Relaxed structures from a DFT study of a free-standing (001) film of 6 cation layers cut from polar orthorhombic (Pca21) ZrO2; polar axis c, at -1.5% biaxial strain, with 1 × (OH⁻ added on the positive face and H⁺ added on the negative face) per 26 Å² cell

They can include metastable forms, forms that only their symmetry keeps from distorting, and reference structures, such as a clean host or a free molecule. Many lattices were held, and may come from another functional. Learned potentials proposed many of the starting structures, and made any amorphous part.

A film (2 H, 25 O and 12 Zr atoms), relaxed in r2SCAN+rVV10:
39
Lattice="4.9863 0 0 0 5.1941 0 0 0 30.1" pbc="T T F"
H 1.416 2.065 7.017
O 2.131 1.392 7.112
O 0.367 3.264 7.747
O 4.352 0.505 8.207
Zr 3.689 2.338 8.405
Zr 1.182 5.053 8.418
O 2.651 3.843 9.443
O 2.174 1.259 9.679
O 4.494 2.038 10.38
O 0.425 4.575 10.385
Zr 3.61 0.173 10.862
Zr 1.333 2.76 10.927
O 2.724 3.941 12.122
O 2.27 1.343 12.195
O 4.583 0.632 12.811
O 0.421 3.226 12.86
Zr 3.657 2.413 13.456
Zr 1.334 5.024 13.454
O 2.278 1.231 14.746
O 2.718 3.832 14.717
O 4.606 1.933 15.364
O 0.393 4.536 15.378
Zr 3.641 0.159 16.016
Zr 1.355 2.76 16.012
O 2.277 1.364 17.32
O 2.708 3.955 17.29
O 4.59 0.662 17.924
O 0.381 3.26 17.923
Zr 3.687 2.417 18.62
Zr 1.317 5.038 18.564
O 2.674 3.859 19.79
O 2.247 1.241 19.877
O 0.307 4.52 20.528
O 4.606 1.937 20.584
Zr 1.439 2.814 21.109
Zr 3.502 0.101 21.156
O 2.583 4.009 22.322
O 2.356 1.457 22.49
H 2.778 2.092 23.083

A film (2 H, 25 O and 12 Zr atoms), relaxed in r2SCAN+rVV10:
39
Lattice="4.9863 0 0 0 5.1941 0 0 0 30" pbc="T T F"
H 1.442 2.05 7.015
O 2.156 1.377 7.11
O 0.39 3.25 7.744
O 4.375 0.489 8.214
Zr 3.715 2.324 8.406
Zr 1.208 5.039 8.417
O 2.673 3.828 9.44
O 2.195 1.246 9.676
O 4.514 2.026 10.381
O 0.449 4.561 10.385
Zr 3.634 0.158 10.858
Zr 1.355 2.745 10.926
O 2.744 3.925 12.117
O 2.29 1.325 12.191
O 4.602 0.614 12.807
O 0.442 3.207 12.86
Zr 1.352 5.008 13.449
Zr 3.675 2.396 13.451
O 2.3 1.213 14.738
O 2.74 3.816 14.713
O 4.626 1.912 15.361
O 0.415 4.519 15.375
Zr 3.661 0.14 16.012
Zr 1.376 2.74 16.004
O 2.301 1.34 17.307
O 2.734 3.929 17.287
O 4.612 0.637 17.932
O 0.406 3.232 17.91
Zr 3.705 2.398 18.604
Zr 1.339 5.005 18.566
O 2.709 3.826 19.791
O 2.283 1.226 19.852
O 0.34 4.474 20.505
O 4.624 1.912 20.623
Zr 3.541 0.089 21.112
Zr 1.482 2.788 21.15
O 2.568 4.042 22.315
O 2.3 1.378 22.492
H 1.927 0.637 22.985

A film (2 H, 25 O and 12 Zr atoms), relaxed in r2SCAN+rVV10:
39
Lattice="4.9863 0 0 0 5.1941 0 0 0 29.9" pbc="T T F"
O 2.082 1.415 7.013
H 0.96 2.555 7.07
O 0.312 3.264 7.379
O 4.377 0.477 8.033
Zr 3.551 2.256 8.15
Zr 1.235 5.124 8.184
O 2.629 3.819 9.181
O 2.181 1.241 9.508
O 4.497 2.032 10.166
O 0.443 4.566 10.181
Zr 3.649 0.165 10.663
Zr 1.314 2.761 10.738
O 2.731 3.941 11.912
O 2.277 1.342 12.001
O 4.593 0.632 12.605
O 0.424 3.227 12.662
Zr 1.346 5.026 13.249
Zr 3.655 2.412 13.252
O 2.28 1.231 14.546
O 2.719 3.832 14.512
O 4.605 1.931 15.161
O 0.394 4.537 15.176
Zr 3.642 0.158 15.816
Zr 1.352 2.76 15.809
O 2.273 1.362 17.119
O 2.705 3.952 17.087
O 4.585 0.659 17.723
O 0.376 3.256 17.72
Zr 3.682 2.413 18.419
Zr 1.313 5.034 18.361
O 2.666 3.854 19.587
O 2.24 1.235 19.676
O 0.299 4.514 20.326
O 4.597 1.932 20.384
Zr 1.431 2.807 20.906
Zr 3.494 0.094 20.955
O 2.577 4 22.12
O 2.341 1.448 22.288
H 2.761 2.079 22.887
